Relaxed structures from a DFT study of the reaction Si2H6(g) → Si2H5* + H* (dissociative adsorption) at the two atoms of one dimer (bare Si and bare Si) on clean Si0.75Ge0.25(001)-2×1

They can include metastable forms and reference structures, such as a clean host or a free molecule. Learned potentials proposed many of the starting structures, and made any amorphous part.

A slab (Ge27H38Si87), relaxed in r2SCAN+rVV10 with the first 64 atoms held:
152
Lattice="15.5313 0 0 0 15.5313 0 0 0 27.5" pbc="T T F"
H 1.941 0.808 6.032
H 5.824 0.808 6.032
H 9.707 0.808 6.032
H 13.59 0.77 6
H 1.941 3.074 6.032
H 5.824 3.074 6.032
H 9.707 3.074 6.032
H 13.59 3.112 6
H 1.941 4.691 6.032
H 5.824 4.691 6.032
H 9.707 4.653 6
H 13.59 4.653 6
H 1.941 6.957 6.032
H 5.824 6.957 6.032
H 9.707 6.995 6
H 13.59 6.995 6
H 1.941 8.536 6
H 5.824 8.574 6.032
H 9.707 8.574 6.032
H 13.59 8.574 6.032
H 5.824 10.84 6.032
H 9.707 10.84 6.032
H 13.59 10.84 6.032
H 1.941 10.878 6
H 1.941 12.457 6.032
H 5.824 12.457 6.032
H 9.707 12.457 6.032
H 13.59 12.457 6.032
H 1.941 14.723 6.032
H 5.824 14.723 6.032
H 9.707 14.723 6.032
H 13.59 14.723 6.032
Si 1.941 1.941 7
Si 5.824 1.941 7
Si 9.707 1.941 7
Ge 13.59 1.941 7
Si 1.941 5.824 7
Si 5.824 5.824 7
Ge 9.707 5.824 7
Ge 13.59 5.824 7
Ge 1.941 9.707 7
Si 5.824 9.707 7
Si 9.707 9.707 7
Si 13.59 9.707 7
Si 1.941 13.59 7
Si 5.824 13.59 7
Si 9.707 13.59 7
Si 13.59 13.59 7
Si 0 1.941 8.373
Ge 3.883 1.941 8.373
Si 7.766 1.941 8.373
Si 11.649 1.941 8.373
Ge 0 5.824 8.373
Si 3.883 5.824 8.373
Si 7.766 5.824 8.373
Si 11.649 5.824 8.373
Si 0 9.707 8.373
Si 3.883 9.707 8.373
Si 7.766 9.707 8.373
Si 11.649 9.707 8.373
Ge 0 13.59 8.373
Ge 3.883 13.59 8.373
Si 7.766 13.59 8.373
Si 11.649 13.59 8.373
Si 7.755 0.003 9.733
Si 15.514 0.026 9.749
Si 3.88 3.906 9.744
Si 7.681 3.886 9.708
Si 11.678 3.882 9.712
Si 15.476 3.855 9.747
Si 0.022 7.794 9.738
Si 3.935 7.77 9.722
Si 3.881 11.625 9.734
Si 7.729 11.647 9.707
Si 11.649 11.648 9.708
Si 15.501 11.624 9.735
Ge 11.702 0 9.768
Ge 7.751 7.76 9.768
Ge 11.694 7.765 9.757
Ge 3.949 15.528 9.81
Si 1.933 0.01 11.037
Si 1.905 3.877 11.014
Ge 9.67 3.879 11.003
Si 1.985 7.776 11.006
Si 1.921 11.647 11.009
Si 9.683 11.64 10.975
Si 9.699 15.528 11.044
Si 9.735 7.757 11.084
Si 13.644 0.008 11.219
Si 13.56 3.849 11.173
Si 5.785 3.89 11.157
Si 5.813 7.77 11.188
Ge 13.665 7.793 11.235
Ge 13.568 11.648 11.193
Ge 5.806 11.67 11.191
Si 5.9 15.511 11.223
Si 1.93 1.943 12.348
Si 1.93 5.827 12.322
Si 1.943 9.714 12.343
Si 9.72 9.726 12.333
Si 1.951 13.593 12.33
Si 9.687 13.565 12.308
Si 9.689 1.928 12.372
Si 9.72 5.816 12.393
Si 13.547 1.941 12.597
Ge 5.792 1.955 12.609
Ge 5.795 5.825 12.615
Si 5.858 13.609 12.641
Si 13.634 13.61 12.605
Ge 13.61 5.776 12.652
Ge 5.847 9.684 12.659
Si 13.596 9.732 12.676
Si 3.792 13.734 13.842
Ge 11.549 13.675 13.845
Si 3.732 1.847 13.887
Si 11.529 1.858 13.866
Ge 0.054 2.043 13.911
Si 0.153 5.712 13.901
Si 3.727 5.928 13.876
Si 11.548 5.913 13.917
Si 3.755 9.563 13.887
Si 11.524 9.622 13.857
Si 0.12 9.828 13.889
Si 7.936 9.852 13.904
Si 0.126 13.478 13.856
Si 7.905 13.452 13.873
Ge 7.849 2.059 13.974
Ge 7.87 5.74 13.975
Si 2.87 3.887 14.611
Si 0.996 7.776 14.612
Si 8.806 7.817 14.631
Si 0.986 15.507 14.634
Si 8.766 15.503 14.595
Si 10.681 3.888 14.672
Ge 2.933 11.661 14.663
Si 10.701 11.627 14.786
Si 10.985 0.016 15.3
Si 3.211 7.751 15.321
Si 11.033 7.79 15.3
Si 0.628 11.666 15.332
Si 0.668 3.909 15.375
Si 8.38 11.664 15.405
Ge 3.282 -0.001 15.455
Ge 8.412 3.891 15.612
H 13.376 10.469 16.33
H 14 14.177 16.385
H 11.312 11.723 16.467
Si 12.647 11.409 17.208
Si 13.669 13.47 17.646
H 12.163 10.714 18.426
H 14.899 13.205 18.432
H 12.721 14.277 18.451

A slab (Ge27H38Si87), relaxed in r2SCAN+rVV10 with the first 64 atoms held:
152
Lattice="15.5313 0 0 0 15.5313 0 0 0 27.5" pbc="T T F"
H 1.941 0.808 6.032
H 5.824 0.808 6.032
H 9.707 0.808 6.032
H 13.59 0.77 6
H 1.941 3.074 6.032
H 5.824 3.074 6.032
H 9.707 3.074 6.032
H 13.59 3.112 6
H 1.941 4.691 6.032
H 5.824 4.691 6.032
H 9.707 4.653 6
H 13.59 4.653 6
H 1.941 6.957 6.032
H 5.824 6.957 6.032
H 9.707 6.995 6
H 13.59 6.995 6
H 1.941 8.536 6
H 5.824 8.574 6.032
H 9.707 8.574 6.032
H 13.59 8.574 6.032
H 5.824 10.84 6.032
H 9.707 10.84 6.032
H 13.59 10.84 6.032
H 1.941 10.878 6
H 1.941 12.457 6.032
H 5.824 12.457 6.032
H 9.707 12.457 6.032
H 13.59 12.457 6.032
H 1.941 14.723 6.032
H 5.824 14.723 6.032
H 9.707 14.723 6.032
H 13.59 14.723 6.032
Si 1.941 1.941 7
Si 5.824 1.941 7
Si 9.707 1.941 7
Ge 13.59 1.941 7
Si 1.941 5.824 7
Si 5.824 5.824 7
Ge 9.707 5.824 7
Ge 13.59 5.824 7
Ge 1.941 9.707 7
Si 5.824 9.707 7
Si 9.707 9.707 7
Si 13.59 9.707 7
Si 1.941 13.59 7
Si 5.824 13.59 7
Si 9.707 13.59 7
Si 13.59 13.59 7
Si 0 1.941 8.373
Ge 3.883 1.941 8.373
Si 7.766 1.941 8.373
Si 11.649 1.941 8.373
Ge 0 5.824 8.373
Si 3.883 5.824 8.373
Si 7.766 5.824 8.373
Si 11.649 5.824 8.373
Si 0 9.707 8.373
Si 3.883 9.707 8.373
Si 7.766 9.707 8.373
Si 11.649 9.707 8.373
Ge 0 13.59 8.373
Ge 3.883 13.59 8.373
Si 7.766 13.59 8.373
Si 11.649 13.59 8.373
Si 7.753 0.002 9.733
Si 15.515 0.026 9.748
Si 3.88 3.907 9.745
Si 7.681 3.887 9.709
Si 11.676 3.881 9.711
Si 15.475 3.855 9.747
Si 0.024 7.794 9.734
Si 3.936 7.769 9.72
Si 3.88 11.626 9.739
Si 7.733 11.646 9.712
Si 11.651 11.649 9.709
Si 15.501 11.623 9.738
Ge 11.703 0 9.766
Ge 7.753 7.761 9.769
Ge 11.7 7.765 9.75
Ge 3.949 15.528 9.812
Si 1.933 0.01 11.039
Si 1.904 3.878 11.013
Ge 9.67 3.878 11.006
Si 1.985 7.776 10.999
Si 1.918 11.649 11.016
Si 9.689 11.639 10.983
Si 9.698 15.53 11.039
Si 9.745 7.756 11.074
Si 13.645 0.007 11.217
Si 13.557 3.849 11.17
Si 5.786 3.891 11.16
Si 5.812 7.768 11.187
Ge 13.668 7.792 11.229
Ge 13.565 11.646 11.197
Ge 5.807 11.669 11.196
Si 5.899 15.512 11.227
Si 1.931 1.945 12.348
Si 1.924 5.83 12.316
Si 1.942 9.708 12.342
Si 9.732 9.723 12.335
Si 1.941 13.598 12.34
Si 9.685 13.569 12.311
Si 9.69 1.924 12.373
Si 9.722 5.818 12.384
Si 13.546 1.939 12.592
Ge 5.792 1.957 12.614
Ge 5.794 5.828 12.619
Ge 13.596 5.778 12.645
Si 5.846 13.61 12.649
Si 13.632 13.612 12.605
Ge 5.842 9.68 12.663
Si 13.589 9.725 12.674
Si 3.731 1.85 13.889
Si 11.53 1.857 13.863
Ge 0.053 2.04 13.906
Si 0.142 5.711 13.889
Ge 7.891 5.757 13.945
Si 3.719 5.928 13.868
Si 11.538 5.931 13.917
Si 3.748 9.563 13.892
Si 11.541 9.578 13.895
Si 0.114 9.826 13.883
Si 7.952 9.819 13.873
Si 0.114 13.477 13.872
Si 7.899 13.471 13.873
Si 3.781 13.731 13.852
Ge 11.561 13.684 13.868
Ge 7.851 2.066 13.978
Si 2.863 3.89 14.611
Si 0.975 7.773 14.609
Si 10.648 11.611 14.62
Si 0.983 15.506 14.64
Si 8.775 15.517 14.614
Si 10.694 3.897 14.65
Ge 2.906 11.658 14.667
Si 8.758 7.816 14.797
Si 10.997 0.029 15.32
Si 3.194 7.745 15.315
Si 8.423 11.646 15.324
Si 0.605 11.655 15.343
Si 0.657 3.911 15.366
Si 11.076 7.768 15.393
Ge 3.278 0.004 15.459
Ge 8.434 3.913 15.585
H 6.049 9 16.269
H 5.44 5.312 16.414
H 8.131 7.793 16.501
Si 6.772 8.101 17.195
Si 5.749 6.047 17.665
H 4.505 6.326 18.422
H 7.196 8.84 18.41
H 6.683 5.258 18.504

A slab (Ge27H38Si87), relaxed in r2SCAN+rVV10 with the first 64 atoms held:
152
Lattice="15.5313 0 0 0 15.5313 0 0 0 27.5" pbc="T T F"
H 1.941 0.808 6.032
H 5.824 0.808 6.032
H 9.707 0.808 6.032
H 13.59 0.77 6
H 1.941 3.074 6.032
H 5.824 3.074 6.032
H 9.707 3.074 6.032
H 13.59 3.112 6
H 1.941 4.691 6.032
H 5.824 4.691 6.032
H 9.707 4.653 6
H 13.59 4.653 6
H 1.941 6.957 6.032
H 5.824 6.957 6.032
H 9.707 6.995 6
H 13.59 6.995 6
H 1.941 8.536 6
H 5.824 8.574 6.032
H 9.707 8.574 6.032
H 13.59 8.574 6.032
H 5.824 10.84 6.032
H 9.707 10.84 6.032
H 13.59 10.84 6.032
H 1.941 10.878 6
H 1.941 12.457 6.032
H 5.824 12.457 6.032
H 9.707 12.457 6.032
H 13.59 12.457 6.032
H 1.941 14.723 6.032
H 5.824 14.723 6.032
H 9.707 14.723 6.032
H 13.59 14.723 6.032
Si 1.941 1.941 7
Si 5.824 1.941 7
Si 9.707 1.941 7
Ge 13.59 1.941 7
Si 1.941 5.824 7
Si 5.824 5.824 7
Ge 9.707 5.824 7
Ge 13.59 5.824 7
Ge 1.941 9.707 7
Si 5.824 9.707 7
Si 9.707 9.707 7
Si 13.59 9.707 7
Si 1.941 13.59 7
Si 5.824 13.59 7
Si 9.707 13.59 7
Si 13.59 13.59 7
Si 0 1.941 8.373
Ge 3.883 1.941 8.373
Si 7.766 1.941 8.373
Si 11.649 1.941 8.373
Ge 0 5.824 8.373
Si 3.883 5.824 8.373
Si 7.766 5.824 8.373
Si 11.649 5.824 8.373
Si 0 9.707 8.373
Si 3.883 9.707 8.373
Si 7.766 9.707 8.373
Si 11.649 9.707 8.373
Ge 0 13.59 8.373
Ge 3.883 13.59 8.373
Si 7.766 13.59 8.373
Si 11.649 13.59 8.373
Si 7.753 0 9.732
Si 15.517 0.025 9.748
Si 3.882 3.907 9.744
Si 7.681 3.886 9.707
Si 11.677 3.883 9.711
Si 15.477 3.855 9.746
Si 0.023 7.792 9.737
Si 3.935 7.769 9.722
Si 3.879 11.626 9.736
Si 7.731 11.647 9.711
Si 11.65 11.648 9.711
Si 15.502 11.624 9.736
Ge 11.704 0 9.766
Ge 7.748 7.764 9.766
Ge 11.695 7.764 9.756
Ge 3.949 15.527 9.811
Si 1.933 0.008 11.039
Si 9.699 0.001 11.038
Si 1.906 3.877 11.012
Ge 9.668 3.885 11.003
Si 1.985 7.773 11.006
Si 1.919 11.648 11.014
Si 9.685 11.645 10.984
Si 9.732 7.766 11.076
Si 13.646 0.006 11.216
Si 13.561 3.848 11.17
Si 5.787 3.889 11.158
Si 5.813 7.766 11.19
Ge 13.666 7.789 11.232
Ge 13.568 11.648 11.195
Ge 5.806 11.67 11.194
Si 5.899 15.511 11.225
Si 1.934 1.944 12.346
Si 1.93 5.824 12.324
Si 1.945 9.71 12.341
Si 9.725 9.73 12.344
Si 1.946 13.596 12.339
Si 9.689 13.574 12.314
Si 9.697 1.929 12.361
Si 9.718 5.831 12.378
Si 13.55 1.938 12.591
Ge 5.8 1.953 12.611
Ge 5.802 5.822 12.62
Si 5.849 13.608 12.648
Si 13.638 13.611 12.606
Ge 13.606 5.773 12.652
Ge 5.839 9.682 12.662
Si 13.606 9.727 12.671
Si 11.522 1.852 13.836
Si 3.737 1.846 13.885
Ge 0.057 2.037 13.904
Si 0.151 5.708 13.9
Si 3.73 5.924 13.877
Si 11.52 5.905 13.876
Si 3.749 9.562 13.893
Si 11.557 9.604 13.881
Si 0.125 9.824 13.887
Si 7.931 9.83 13.905
Si 0.119 13.472 13.873
Si 7.902 13.471 13.875
Si 3.784 13.727 13.853
Ge 11.571 13.69 13.872
Ge 7.865 2.062 13.964
Ge 7.882 5.727 13.976
Si 2.872 3.884 14.612
Si 0.995 7.771 14.613
Si 8.812 7.801 14.634
Si 10.651 11.626 14.631
Si 0.987 15.502 14.635
Si 8.784 15.514 14.6
Ge 2.907 11.655 14.671
Si 10.785 3.873 14.81
Si 11.004 0.04 15.311
Si 3.211 7.745 15.322
Si 11.046 7.767 15.302
Si 8.426 11.661 15.345
Si 0.665 3.902 15.371
Si 0.605 11.654 15.35
Ge 3.282 0.002 15.456
Ge 8.423 3.876 15.619
H 11.639 3.642 16.324
H 13.295 5.413 16.523
Si 12.344 4.618 17.328
H 9.511 6.06 17.672
H 13.071 3.612 18.142
Si 10.683 5.763 18.522
H 11.284 7.006 19.062
H 10.279 4.869 19.638
